Relaxed surfaces of Ta3Te4S2 (C2/m)

Miller indices refer to the conventional cell with roughly a = 14.8 Å, b = 3.6 Å, c = 9.2 Å, beta = 115.5°. A slab's termination, or an adsorbate's site, needn't be the most stable one. Unless it was free, the lattice is the bulk crystal's, which may come from another functional.

A (20-1) slab (4 S, 6 Ta and 8 Te atoms), relaxed in r2SCAN+D4:
18
Lattice="3.5803 0 0 1.7901 9.1726 0 0 0 25.8682" pbc="T T F"
Te 3.58 2.053 7.489
Te 3.58 8.121 7.534
S 1.79 5.137 8.209
Ta 1.79 2.918 9.439
Ta 3.58 6.244 9.493
Ta 1.79 9.141 9.452
S 3.58 4.011 10.731
Te 1.79 1 11.339
Te 1.79 7.09 11.451
Te 1.79 4.319 14.418
Te 3.58 1.237 14.529
S 3.58 7.398 15.138
Ta 1.79 2.269 16.417
Ta 3.58 5.166 16.376
Ta 1.79 8.492 16.429
S 1.79 6.272 17.659
Te 3.58 3.288 18.334
Te 1.79 0.183 18.379
